Relaxed structures from a DFT study of Ga on Si's site at the Si core of the basal 30° Shockley partial in SiC (P63mc)

They can include metastable forms and reference structures, such as a clean host or a free molecule. Learned potentials proposed many of the starting structures, and made any amorphous part.

The defect in the perfect supercell (C448GaSi447, net moment 1 μB), relaxed in r2SCAN:
896
Lattice="18.6574 -20.1532 -1.5388 18.6574 20.1532 1.5388 0 0 12.3107" pbc="T T T"
Si 18.662 -20.137 -1.532
Si 17.771 -17.629 0
C 17.769 -15.733 0
Si 15.993 -15.114 0
Si 21.324 -15.113 0
C 15.992 -13.225 0
C 21.323 -13.223 0
Si 14.215 -12.595 0
Si 19.546 -12.594 0
Si 24.876 -12.595 0
C 14.215 -10.7 0
C 19.546 -10.699 0
C 24.876 -10.7 0
Si 10.661 -10.079 0.001
Si 15.992 -10.077 0
Si 21.323 -10.076 0
Si 26.653 -10.077 0
C 10.662 -8.19 0.001
C 15.992 -8.188 0
C 21.323 -8.188 0
C 26.653 -8.189 -0.001
Si 7.108 -7.56 0.001
Si 12.438 -7.558 0.001
Si 17.769 -7.557 0
Si 23.1 -7.557 0
Si 28.43 -7.558 -0.001
C 7.112 -5.666 0
C 12.439 -5.663 0.001
C 17.769 -5.662 0
C 23.099 -5.663 -0.001
C 28.43 -5.664 -0.001
Si 5.332 -5.042 0.002
Si 10.661 -5.04 0
Si 15.992 -5.039 0
Si 21.323 -5.039 0
Si 26.654 -5.039 -0.001
Si 31.986 -5.04 -0.002
C 5.347 -3.153 -0.005
C 10.663 -3.151 0.001
C 15.992 -3.151 0.001
C 21.323 -3.15 0
C 26.653 -3.151 -0.001
C 31.982 -3.151 -0.002
Si 3.558 -2.523 0.006
Si 8.885 -2.52 0.001
Si 14.215 -2.52 0.001
Si 19.546 -2.52 0
Si 24.876 -2.52 -0.001
Si 30.207 -2.52 -0.001
C 3.553 -0.625 0.003
C 8.885 -0.625 0.002
C 14.215 -0.625 0.001
C 19.546 -0.625 0
C 24.877 -0.625 0
C 30.208 -0.625 -0.001
C 35.54 -0.625 -0.003
Si 5.327 -0.001 0.003
Si 10.661 -0.001 0.001
Si 15.992 -0.001 0.001
Si 21.323 -0.001 0
Si 26.654 -0.001 -0.001
Si 31.986 -0.001 -0.001
Si 18.664 -20.137 1.534
C 18.653 -18.246 1.548
Si 20.434 -17.628 1.539
C 15.104 -15.738 1.539
C 20.435 -15.733 1.54
Si 18.657 -15.113 1.54
C 13.327 -13.227 1.539
C 18.657 -13.223 1.539
C 23.989 -13.224 1.54
Si 16.88 -12.594 1.539
Si 22.211 -12.594 1.539
C 11.55 -10.702 1.539
C 16.88 -10.699 1.539
C 22.211 -10.699 1.539
Si 13.327 -10.078 1.539
Si 18.657 -10.076 1.539
Si 23.988 -10.077 1.539
C 7.997 -8.191 1.54
C 13.327 -8.189 1.539
C 18.657 -8.188 1.539
C 23.988 -8.188 1.539
C 29.319 -8.189 1.538
Si 9.773 -7.559 1.54
Si 15.104 -7.558 1.539
Si 20.434 -7.557 1.539
Si 25.765 -7.558 1.538
C 9.775 -5.664 1.54
C 15.104 -5.663 1.539
C 20.434 -5.662 1.538
C 25.765 -5.663 1.538
C 31.095 -5.664 1.537
Si 7.996 -5.04 1.54
Si 13.327 -5.039 1.539
Si 18.657 -5.039 1.539
Si 23.988 -5.039 1.538
Si 29.319 -5.04 1.537
C 8.001 -3.152 1.541
C 13.327 -3.151 1.54
C 18.657 -3.151 1.539
C 23.988 -3.151 1.538
C 29.318 -3.151 1.537
Si 6.221 -2.521 1.541
Si 11.55 -2.52 1.54
Si 16.881 -2.52 1.539
Si 22.211 -2.52 1.538
Si 27.542 -2.52 1.538
Si 32.877 -2.52 1.536
C 6.22 -0.625 1.541
C 11.55 -0.625 1.54
C 16.881 -0.625 1.539
C 22.211 -0.625 1.539
C 27.542 -0.625 1.538
C 32.874 -0.625 1.537
C 0.887 -0.518 1.538
Si 2.659 0.016 1.542
Si 7.995 -0.001 1.541
Si 13.326 -0.001 1.54
Si 18.657 -0.001 1.539
Si 23.988 -0.001 1.538
Si 29.32 -0.001 1.538
Si 34.656 -0.004 1.538
C 2.676 1.907 1.54
C 7.996 1.888 1.54
C 13.326 1.887 1.539
C 18.657 1.887 1.539
C 23.988 1.887 1.538
C 29.319 1.887 1.538
C 34.651 1.889 1.538
Si 4.445 2.527 1.54
Si 9.773 2.519 1.54
Si 15.103 2.518 1.539
Si 20.434 2.518 1.539
Si 25.765 2.518 1.538
Si 31.097 2.518 1.538
C 4.446 4.421 1.54
C 9.773 4.413 1.539
C 15.103 4.412 1.539
C 20.434 4.412 1.539
C 25.765 4.412 1.538
C 31.096 4.413 1.538
Si 7.996 5.038 1.539
Si 13.326 5.036 1.539
Si 18.657 5.036 1.539
Si 23.988 5.036 1.538
Si 29.32 5.037 1.538
C 7.996 6.927 1.539
C 13.326 6.924 1.539
C 18.657 6.923 1.539
C 23.988 6.924 1.539
C 29.319 6.925 1.539
Si 11.55 7.557 1.539
Si 16.881 7.555 1.539
Si 22.211 7.555 1.539
Si 27.542 7.556 1.539
C 16.881 9.449 1.538
C 22.212 9.449 1.539
C 11.55 9.451 1.539
C 27.542 9.45 1.539
Si 13.327 10.075 1.538
Si 18.658 10.075 1.539
Si 23.989 10.072 1.538
C 13.326 11.963 1.538
C 18.657 11.961 1.538
C 23.99 11.958 1.538
Si 15.104 12.594 1.538
Si 20.434 12.597 1.54
C 15.104 14.488 1.537
C 20.435 14.488 1.54
Si 18.651 15.117 1.526
C 18.608 16.965 1.452
Si 16.882 17.628 1.522
Si 17.768 -17.625 3.081
C 17.767 -15.732 3.081
Si 15.992 -15.113 3.078
Si 21.323 -15.113 3.078
C 15.991 -13.224 3.078
C 21.323 -13.224 3.078
Si 14.215 -12.595 3.078
Si 19.546 -12.594 3.078
Si 24.877 -12.595 3.078
C 14.215 -10.7 3.078
C 19.546 -10.699 3.078
C 24.877 -10.7 3.078
Si 10.661 -10.079 3.078
Si 15.992 -10.077 3.078
Si 21.323 -10.076 3.078
Si 26.653 -10.077 3.078
C 10.662 -8.19 3.078
C 15.992 -8.188 3.078
C 21.323 -8.188 3.078
C 26.653 -8.189 3.077
Si 7.109 -7.561 3.079
Si 12.438 -7.558 3.078
Si 17.769 -7.557 3.078
Si 23.1 -7.557 3.077
Si 28.43 -7.558 3.077
C 7.112 -5.667 3.08
C 12.439 -5.663 3.078
C 17.769 -5.662 3.078
C 23.099 -5.663 3.077
C 28.43 -5.664 3.076
Si 5.333 -5.041 3.078
Si 10.662 -5.04 3.079
Si 15.992 -5.039 3.078
Si 21.323 -5.039 3.077
Si 26.653 -5.04 3.076
Si 31.986 -5.04 3.076
C 5.351 -3.153 3.089
C 10.663 -3.151 3.079
C 15.992 -3.151 3.078
C 21.323 -3.15 3.077
C 26.653 -3.151 3.076
C 31.983 -3.151 3.076
Si 3.564 -2.525 3.074
Si 8.886 -2.52 3.08
Si 14.215 -2.52 3.078
Si 19.546 -2.52 3.078
Si 24.876 -2.52 3.077
Si 30.207 -2.52 3.075
C 3.555 -0.625 3.078
C 8.885 -0.625 3.079
C 14.215 -0.625 3.079
C 19.546 -0.625 3.078
C 24.877 -0.625 3.077
C 30.208 -0.625 3.076
C 35.541 -0.625 3.077
Si 5.328 -0.001 3.079
Si 10.661 -0.001 3.079
Si 15.992 -0.001 3.078
Si 21.323 -0.001 3.078
Si 26.654 -0.001 3.077
Si 31.987 -0.001 3.076
C 5.332 1.889 3.079
C 10.661 1.887 3.079
C 15.992 1.887 3.078
C 21.323 1.887 3.078
C 26.654 1.887 3.077
C 31.985 1.888 3.077
Si 7.107 2.519 3.079
Si 12.438 2.518 3.078
Si 17.769 2.518 3.078
Si 23.1 2.518 3.077
Si 28.431 2.518 3.077
Si 33.763 2.519 3.077
C 7.108 4.414 3.079
C 12.438 4.412 3.078
C 17.769 4.412 3.078
C 23.1 4.412 3.077
C 28.431 4.413 3.077
Si 5.331 5.04 3.079
Si 10.661 5.037 3.078
Si 15.992 5.036 3.078
Si 21.323 5.036 3.077
Si 26.654 5.036 3.077
Si 31.985 5.037 3.077
C 10.661 6.926 3.078
C 15.992 6.924 3.078
C 21.323 6.924 3.078
C 26.654 6.924 3.078
Si 8.884 7.557 3.078
Si 14.215 7.556 3.078
Si 19.546 7.555 3.077
Si 24.877 7.555 3.078
Si 30.207 7.556 3.078
C 14.215 9.45 3.077
C 19.546 9.448 3.078
C 24.877 9.449 3.078
C 8.884 9.452 3.078
Si 10.661 10.075 3.077
Si 15.993 10.075 3.077
Si 21.323 10.074 3.078
Si 26.654 10.073 3.078
C 15.992 11.962 3.077
C 21.324 11.96 3.078
Si 12.439 12.595 3.077
Si 17.77 12.598 3.077
Si 23.105 12.588 3.079
C 17.77 14.488 3.077
C 23.114 14.471 3.079
Si 15.997 15.116 3.076
Si 21.335 15.113 3.078
C 15.995 17.002 3.075
C 21.431 16.96 3.084
Ga 19.541 17.644 3.071
C 18.657 -18.263 4.617
Si 20.434 -17.634 4.617
C 15.103 -15.738 4.617
C 20.434 -15.737 4.617
Si 18.657 -15.112 4.617
C 13.327 -13.227 4.616
C 18.658 -13.224 4.617
C 23.988 -13.226 4.617
Si 16.881 -12.595 4.617
Si 22.211 -12.595 4.617
C 11.55 -10.702 4.617
C 16.881 -10.7 4.617
C 22.211 -10.7 4.617
Si 13.327 -10.078 4.617
Si 18.658 -10.076 4.617
Si 23.988 -10.077 4.617
C 7.997 -8.191 4.618
C 13.327 -8.189 4.617
C 18.657 -8.188 4.617
C 23.988 -8.188 4.616
C 29.318 -8.19 4.616
Si 9.774 -7.559 4.618
Si 15.104 -7.558 4.617
Si 20.434 -7.557 4.617
Si 25.765 -7.558 4.616
C 9.775 -5.664 4.618
C 15.104 -5.663 4.617
C 20.434 -5.662 4.616
C 25.764 -5.663 4.615
C 31.094 -5.664 4.614
Si 7.997 -5.04 4.619
Si 13.327 -5.039 4.617
Si 18.657 -5.039 4.616
Si 23.988 -5.039 4.616
Si 29.319 -5.04 4.615
C 8.003 -3.152 4.621
C 13.327 -3.151 4.617
C 18.657 -3.151 4.617
C 23.988 -3.151 4.616
C 29.317 -3.151 4.615
Si 6.226 -2.52 4.622
Si 11.55 -2.52 4.618
Si 16.881 -2.519 4.617
Si 22.211 -2.52 4.616
Si 27.541 -2.52 4.615
Si 32.867 -2.52 4.616
C 0.888 -0.625 4.616
C 6.221 -0.624 4.619
C 11.55 -0.625 4.618
C 16.881 -0.625 4.617
C 22.211 -0.625 4.616
C 27.542 -0.625 4.615
C 32.872 -0.625 4.616
Si 2.664 -0.004 4.615
Si 7.996 -0.001 4.619
Si 13.327 -0.001 4.617
Si 18.657 -0.001 4.617
Si 23.988 -0.001 4.616
Si 29.32 -0.001 4.615
Si 34.654 -0.001 4.614
C 2.665 1.888 4.617
C 7.997 1.888 4.618
C 13.326 1.887 4.617
C 18.657 1.887 4.617
C 23.988 1.887 4.616
C 29.319 1.887 4.615
C 34.649 1.889 4.617
Si 4.441 2.519 4.617
Si 9.773 2.519 4.618
Si 15.104 2.518 4.617
Si 20.434 2.518 4.616
Si 25.765 2.518 4.616
Si 31.097 2.518 4.615
C 4.442 4.415 4.617
C 9.773 4.413 4.617
C 15.103 4.412 4.617
C 20.434 4.412 4.616
C 25.765 4.412 4.616
C 31.096 4.413 4.616
Si 7.996 5.038 4.617
Si 13.326 5.036 4.617
Si 18.657 5.036 4.616
Si 23.988 5.036 4.616
Si 29.319 5.037 4.616
C 7.996 6.926 4.617
C 13.326 6.924 4.616
C 18.657 6.924 4.616
C 23.988 6.924 4.617
C 29.319 6.925 4.617
Si 11.55 7.556 4.616
Si 16.881 7.555 4.616
Si 22.211 7.555 4.617
Si 27.542 7.556 4.617
C 16.881 9.449 4.616
C 22.212 9.449 4.617
C 11.55 9.451 4.616
C 27.542 9.45 4.617
Si 13.327 10.075 4.616
Si 18.658 10.074 4.616
Si 23.989 10.072 4.618
C 13.326 11.963 4.616
C 18.657 11.96 4.617
C 23.991 11.958 4.619
Si 15.105 12.594 4.616
Si 20.435 12.596 4.617
C 15.104 14.488 4.615
C 20.436 14.486 4.618
Si 18.652 15.114 4.626
Si 16.883 17.63 4.622
C 18.611 16.962 4.71
Si 17.77 -17.633 6.156
C 17.769 -15.737 6.155
Si 15.992 -15.115 6.155
Si 21.322 -15.115 6.156
C 15.992 -13.226 6.155
C 21.323 -13.225 6.156
Si 14.215 -12.596 6.155
Si 19.546 -12.593 6.155
Si 24.876 -12.596 6.155
C 14.215 -10.701 6.156
C 19.546 -10.699 6.155
C 24.876 -10.701 6.155
Si 10.662 -10.079 6.156
Si 15.992 -10.077 6.156
Si 21.323 -10.076 6.155
Si 26.653 -10.078 6.155
C 10.662 -8.19 6.156
C 15.992 -8.188 6.156
C 21.323 -8.188 6.155
C 26.653 -8.189 6.155
Si 7.108 -7.559 6.156
Si 12.439 -7.558 6.156
Si 17.769 -7.557 6.155
Si 23.1 -7.557 6.155
Si 28.43 -7.558 6.154
C 7.109 -5.664 6.157
C 12.439 -5.663 6.156
C 17.769 -5.663 6.155
C 23.099 -5.662 6.155
C 28.429 -5.664 6.154
Si 5.33 -5.039 6.156
Si 10.662 -5.04 6.157
Si 15.992 -5.039 6.156
Si 21.323 -5.039 6.155
Si 26.653 -5.04 6.154
Si 31.982 -5.04 6.154
C 5.333 -3.151 6.158
C 10.664 -3.151 6.158
C 15.992 -3.151 6.156
C 21.323 -3.15 6.155
C 26.652 -3.151 6.154
C 31.978 -3.152 6.155
Si 3.553 -2.52 6.155
Si 8.887 -2.519 6.158
Si 14.216 -2.519 6.156
Si 19.546 -2.52 6.155
Si 24.876 -2.52 6.154
Si 30.204 -2.52 6.154
C 3.554 -0.625 6.157
C 8.885 -0.625 6.157
C 14.215 -0.625 6.156
C 19.546 -0.625 6.155
C 24.877 -0.625 6.155
C 30.207 -0.625 6.154
C 35.538 -0.625 6.155
Si 0.002 -0.001 6.154
Si 5.33 -0.001 6.157
Si 10.661 -0.001 6.157
Si 15.992 -0.001 6.156
Si 21.323 -0.001 6.155
Si 26.654 -0.001 6.154
Si 31.985 -0.001 6.154
C 5.331 1.888 6.157
C 10.661 1.887 6.156
C 15.992 1.887 6.156
C 21.323 1.887 6.155
C 26.654 1.887 6.154
C 31.984 1.888 6.155
Si 7.107 2.519 6.157
Si 12.438 2.518 6.156
Si 17.769 2.518 6.155
Si 23.1 2.518 6.155
Si 28.431 2.518 6.154
Si 33.761 2.519 6.155
C 7.107 4.414 6.156
C 12.438 4.413 6.156
C 17.769 4.412 6.155
C 23.1 4.412 6.155
C 28.43 4.413 6.155
Si 5.33 5.038 6.156
Si 10.661 5.037 6.156
Si 15.992 5.036 6.155
Si 21.323 5.036 6.155
Si 26.654 5.036 6.155
Si 31.984 5.037 6.155
C 10.661 6.925 6.155
C 15.992 6.924 6.155
C 21.323 6.923 6.155
C 26.654 6.924 6.155
Si 8.884 7.557 6.155
Si 14.215 7.555 6.155
Si 19.546 7.555 6.155
Si 24.877 7.555 6.156
Si 30.207 7.557 6.155
C 14.214 9.449 6.155
C 19.547 9.448 6.155
C 24.878 9.448 6.157
C 8.884 9.452 6.155
Si 10.661 10.075 6.155
Si 15.992 10.072 6.155
Si 21.323 10.074 6.156
Si 26.654 10.074 6.156
C 15.989 11.958 6.155
C 21.323 11.961 6.156
Si 12.438 12.594 6.154
Si 17.767 12.588 6.16
Si 23.1 12.594 6.156
C 17.763 14.471 6.165
C 23.101 14.488 6.157
Si 15.992 15.112 6.155
Si 21.321 15.115 6.153
C 15.978 17 6.163
C 21.325 17.002 6.158
Si 19.536 17.628 6.16
C 18.656 -18.263 7.693
Si 20.434 -17.634 7.696
C 15.103 -15.738 7.693
C 20.434 -15.737 7.695
Si 18.657 -15.112 7.693
C 13.327 -13.227 7.694
C 18.658 -13.224 7.694
C 23.988 -13.226 7.694
Si 16.881 -12.595 7.694
Si 22.211 -12.595 7.694
C 11.55 -10.702 7.695
C 16.881 -10.7 7.694
C 22.211 -10.7 7.694
Si 13.327 -10.078 7.695
Si 18.658 -10.076 7.694
Si 23.988 -10.077 7.694
C 7.997 -8.19 7.695
C 13.327 -8.189 7.695
C 18.657 -8.188 7.694
C 23.988 -8.188 7.694
C 29.318 -8.19 7.693
Si 9.773 -7.559 7.695
Si 15.104 -7.558 7.695
Si 20.434 -7.557 7.694
Si 25.765 -7.558 7.694
C 9.774 -5.664 7.695
C 15.104 -5.663 7.695
C 20.434 -5.662 7.694
C 25.764 -5.663 7.693
C 31.092 -5.665 7.692
Si 7.996 -5.04 7.695
Si 13.327 -5.039 7.695
Si 18.657 -5.039 7.694
Si 23.988 -5.039 7.693
Si 29.317 -5.04 7.692
C 7.998 -3.151 7.696
C 13.328 -3.151 7.695
C 18.657 -3.151 7.694
C 23.988 -3.151 7.694
C 29.314 -3.151 7.692
Si 6.218 -2.519 7.696
Si 11.552 -2.519 7.695
Si 16.881 -2.519 7.694
Si 22.211 -2.52 7.694
Si 27.54 -2.52 7.692
Si 32.87 -2.52 7.692
C 0.889 -0.624 7.695
C 6.219 -0.625 7.696
C 11.55 -0.625 7.695
C 16.881 -0.625 7.695
C 22.211 -0.625 7.694
C 27.541 -0.625 7.693
C 32.872 -0.625 7.693
Si 2.665 -0.001 7.696
Si 7.995 -0.001 7.696
Si 13.327 -0.001 7.695
Si 18.657 -0.001 7.694
Si 23.988 -0.001 7.694
Si 29.319 -0.001 7.693
Si 34.651 -0.001 7.694
C 2.665 1.889 7.695
C 7.996 1.888 7.695
C 13.327 1.887 7.695
C 18.657 1.887 7.694
C 23.988 1.887 7.694
C 29.319 1.887 7.693
C 34.649 1.889 7.693
Si 4.441 2.519 7.695
Si 9.772 2.519 7.695
Si 15.104 2.518 7.695
Si 20.434 2.518 7.694
Si 25.765 2.518 7.694
Si 31.096 2.519 7.694
C 4.442 4.415 7.695
C 9.773 4.413 7.695
C 15.103 4.412 7.694
C 20.434 4.412 7.694
C 25.765 4.412 7.694
C 31.095 4.414 7.694
Si 7.995 5.037 7.695
Si 13.326 5.036 7.694
Si 18.657 5.036 7.694
Si 23.988 5.036 7.694
Si 29.319 5.037 7.694
C 7.996 6.926 7.694
C 13.326 6.924 7.694
C 18.658 6.923 7.694
C 23.988 6.924 7.694
C 29.319 6.925 7.694
Si 11.549 7.556 7.694
Si 16.881 7.555 7.694
Si 22.211 7.555 7.694
Si 27.542 7.556 7.694
C 16.881 9.448 7.694
C 22.212 9.449 7.695
C 11.549 9.45 7.694
C 27.543 9.45 7.695
Si 13.326 10.074 7.694
Si 18.659 10.071 7.695
Si 23.988 10.074 7.695
C 13.325 11.962 7.693
C 18.659 11.957 7.696
C 23.989 11.962 7.695
Si 15.103 12.592 7.694
Si 20.434 12.594 7.695
C 15.1 14.486 7.694
C 20.434 14.488 7.695
Si 18.656 15.112 7.694
C 18.657 17 7.709
Si 16.88 17.632 7.693
Si 17.768 -17.625 9.23
C 17.767 -15.731 9.23
Si 15.992 -15.113 9.232
Si 21.322 -15.113 9.233
C 15.991 -13.224 9.233
C 21.323 -13.224 9.233
Si 14.215 -12.595 9.233
Si 19.546 -12.594 9.233
Si 24.876 -12.595 9.233
C 14.215 -10.7 9.233
C 19.546 -10.699 9.233
C 24.877 -10.7 9.233
Si 10.662 -10.079 9.233
Si 15.992 -10.077 9.233
Si 21.323 -10.076 9.233
Si 26.653 -10.077 9.233
C 10.662 -8.19 9.233
C 15.992 -8.188 9.233
C 21.323 -8.188 9.233
C 26.653 -8.189 9.232
Si 7.108 -7.559 9.234
Si 12.439 -7.558 9.234
Si 17.769 -7.557 9.233
Si 23.1 -7.557 9.233
Si 28.43 -7.558 9.232
C 7.108 -5.664 9.234
C 12.439 -5.663 9.234
C 17.769 -5.663 9.233
C 23.099 -5.663 9.232
C 28.429 -5.664 9.232
Si 5.33 -5.04 9.235
Si 10.662 -5.04 9.233
Si 15.992 -5.039 9.233
Si 21.323 -5.039 9.233
Si 26.653 -5.039 9.232
Si 31.982 -5.04 9.23
C 5.332 -3.151 9.235
C 10.664 -3.151 9.234
C 15.992 -3.151 9.234
C 21.323 -3.15 9.233
C 26.652 -3.151 9.232
C 31.976 -3.152 9.228
Si 3.551 -2.52 9.237
Si 8.886 -2.519 9.233
Si 14.216 -2.519 9.234
Si 19.546 -2.52 9.233
Si 24.876 -2.52 9.232
Si 30.204 -2.52 9.23
C 3.554 -0.625 9.235
C 8.885 -0.625 9.234
C 14.215 -0.625 9.234
C 19.546 -0.625 9.233
C 24.877 -0.625 9.232
C 30.206 -0.625 9.231
C 35.538 -0.625 9.231
Si 0.001 -0.001 9.236
Si 5.329 -0.001 9.236
Si 10.661 -0.001 9.234
Si 15.992 -0.001 9.234
Si 21.323 -0.002 9.233
Si 26.654 -0.001 9.232
Si 31.985 -0.001 9.232
C 5.33 1.888 9.234
C 10.661 1.887 9.234
C 15.992 1.887 9.233
C 21.323 1.886 9.233
C 26.654 1.887 9.232
C 31.984 1.888 9.232
Si 7.107 2.519 9.234
Si 12.438 2.518 9.234
Si 17.769 2.518 9.233
Si 23.1 2.518 9.233
Si 28.431 2.518 9.233
Si 33.761 2.519 9.233
C 7.107 4.414 9.234
C 12.438 4.412 9.233
C 17.769 4.412 9.233
C 23.1 4.412 9.233
C 28.431 4.413 9.233
Si 5.33 5.038 9.234
Si 10.661 5.037 9.233
Si 15.992 5.036 9.233
Si 21.323 5.035 9.233
Si 26.654 5.036 9.233
Si 31.984 5.037 9.232
C 10.661 6.925 9.233
C 15.992 6.923 9.233
C 21.323 6.923 9.233
C 26.654 6.925 9.233
Si 8.884 7.557 9.233
Si 14.215 7.555 9.233
Si 19.546 7.554 9.233
Si 24.877 7.555 9.233
Si 30.207 7.557 9.233
C 14.215 9.449 9.233
C 19.547 9.447 9.233
C 24.877 9.45 9.233
C 8.884 9.451 9.233
Si 10.661 10.075 9.233
Si 15.992 10.073 9.233
Si 21.323 10.074 9.233
Si 26.654 10.074 9.234
C 15.991 11.96 9.232
C 21.323 11.962 9.234
Si 12.437 12.594 9.232
Si 17.769 12.591 9.233
Si 23.1 12.594 9.234
C 17.767 14.484 9.233
C 23.1 14.489 9.234
Si 15.991 15.112 9.231
Si 21.322 15.114 9.234
C 15.987 17 9.231
C 21.324 17.002 9.235
Si 19.545 17.633 9.233
C 18.652 -18.245 10.762
Si 20.434 -17.629 10.773
C 15.104 -15.738 10.771
C 20.435 -15.733 10.772
Si 18.657 -15.113 10.771
C 13.327 -13.227 10.772
C 18.657 -13.223 10.772
C 23.989 -13.225 10.771
Si 16.88 -12.594 10.772
Si 22.211 -12.594 10.772
C 11.55 -10.702 10.772
C 16.88 -10.699 10.772
C 22.211 -10.699 10.772
Si 13.327 -10.078 10.772
Si 18.657 -10.076 10.772
Si 23.988 -10.077 10.772
C 7.997 -8.191 10.772
C 13.327 -8.189 10.772
C 18.657 -8.188 10.772
C 23.988 -8.188 10.771
C 29.318 -8.19 10.771
Si 9.773 -7.559 10.773
Si 15.104 -7.558 10.772
Si 20.434 -7.557 10.772
Si 25.765 -7.558 10.771
C 9.774 -5.664 10.772
C 15.104 -5.663 10.772
C 20.434 -5.662 10.772
C 25.765 -5.663 10.771
C 31.095 -5.664 10.77
Si 7.997 -5.04 10.772
Si 13.327 -5.039 10.772
Si 18.657 -5.039 10.772
Si 23.988 -5.039 10.771
Si 29.319 -5.04 10.77
C 8.002 -3.152 10.771
C 13.327 -3.151 10.773
C 18.657 -3.151 10.772
C 23.988 -3.151 10.771
C 29.317 -3.151 10.771
Si 6.223 -2.519 10.77
Si 11.55 -2.519 10.773
Si 16.881 -2.519 10.772
Si 22.211 -2.52 10.771
Si 27.541 -2.52 10.771
Si 32.867 -2.521 10.765
C 0.886 -0.625 10.773
C 6.22 -0.625 10.773
C 11.55 -0.625 10.773
C 16.881 -0.625 10.772
C 22.211 -0.625 10.772
C 27.542 -0.625 10.771
C 32.872 -0.625 10.77
Si 2.662 -0.004 10.777
Si 7.995 0 10.774
Si 13.327 -0.001 10.773
Si 18.657 -0.001 10.772
Si 23.988 -0.001 10.772
Si 29.32 -0.001 10.771
Si 34.653 -0.001 10.773
C 2.665 1.889 10.773
C 7.996 1.888 10.773
C 13.326 1.887 10.772
C 18.657 1.887 10.772
C 23.988 1.887 10.771
C 29.319 1.887 10.771
C 34.649 1.89 10.77
Si 4.441 2.519 10.774
Si 9.773 2.519 10.773
Si 15.104 2.518 10.772
Si 20.434 2.518 10.772
Si 25.765 2.518 10.771
Si 31.097 2.518 10.771
C 4.442 4.415 10.773
C 9.773 4.413 10.772
C 15.103 4.412 10.772
C 20.434 4.412 10.772
C 25.765 4.412 10.771
C 31.096 4.414 10.771
Si 7.996 5.038 10.772
Si 13.326 5.036 10.772
Si 18.657 5.036 10.772
Si 23.988 5.036 10.771
Si 29.319 5.037 10.771
C 7.996 6.926 10.772
C 13.326 6.924 10.772
C 18.657 6.923 10.772
C 23.988 6.924 10.772
C 29.319 6.925 10.772
Si 11.549 7.556 10.772
Si 16.88 7.555 10.772
Si 22.211 7.555 10.772
Si 27.542 7.556 10.772
C 16.881 9.448 10.771
C 22.212 9.449 10.772
C 11.549 9.45 10.771
C 27.543 9.45 10.772
Si 13.326 10.074 10.771
Si 18.659 10.072 10.771
Si 23.988 10.074 10.772
C 13.325 11.962 10.771
C 18.659 11.957 10.77
C 23.989 11.962 10.773
Si 15.103 12.593 10.771
Si 20.434 12.594 10.773
C 15.099 14.486 10.768
C 20.434 14.488 10.773
Si 18.655 15.113 10.771
C 18.656 17.001 10.758
Si 16.879 17.631 10.768
C 5.332 1.889 12.312
C 10.661 1.887 12.311
C 15.992 1.887 12.311
C 21.323 1.887 12.311
C 26.654 1.887 12.31
C 31.985 1.888 12.31
Si 7.107 2.519 12.312
Si 12.438 2.518 12.311
Si 17.769 2.518 12.311
Si 23.1 2.518 12.31
Si 28.431 2.518 12.31
Si 33.763 2.519 12.31
C 7.108 4.414 12.311
C 12.438 4.412 12.311
C 17.769 4.412 12.311
C 23.1 4.412 12.31
C 28.431 4.413 12.31
Si 5.331 5.04 12.311
Si 10.661 5.037 12.311
Si 15.992 5.036 12.311
Si 21.323 5.036 12.31
Si 26.654 5.036 12.31
Si 31.985 5.037 12.31
C 10.661 6.925 12.311
C 15.992 6.924 12.311
C 21.323 6.924 12.311
C 26.654 6.924 12.311
Si 8.884 7.557 12.311
Si 14.214 7.555 12.311
Si 19.546 7.555 12.311
Si 24.877 7.555 12.31
Si 30.208 7.556 12.311
C 14.214 9.449 12.31
C 19.546 9.448 12.311
C 24.878 9.449 12.31
C 8.884 9.452 12.31
Si 10.661 10.075 12.31
Si 15.991 10.072 12.31
Si 21.323 10.074 12.311
Si 26.654 10.074 12.311
C 15.989 11.958 12.309
C 21.323 11.962 12.311
Si 12.438 12.594 12.31
Si 17.767 12.589 12.307
Si 23.099 12.594 12.312
C 17.762 14.472 12.3
C 23.101 14.488 12.312
Si 15.992 15.112 12.306
Si 21.32 15.115 12.315
C 15.974 17 12.298
C 21.322 17.002 12.313
Si 19.531 17.628 12.306
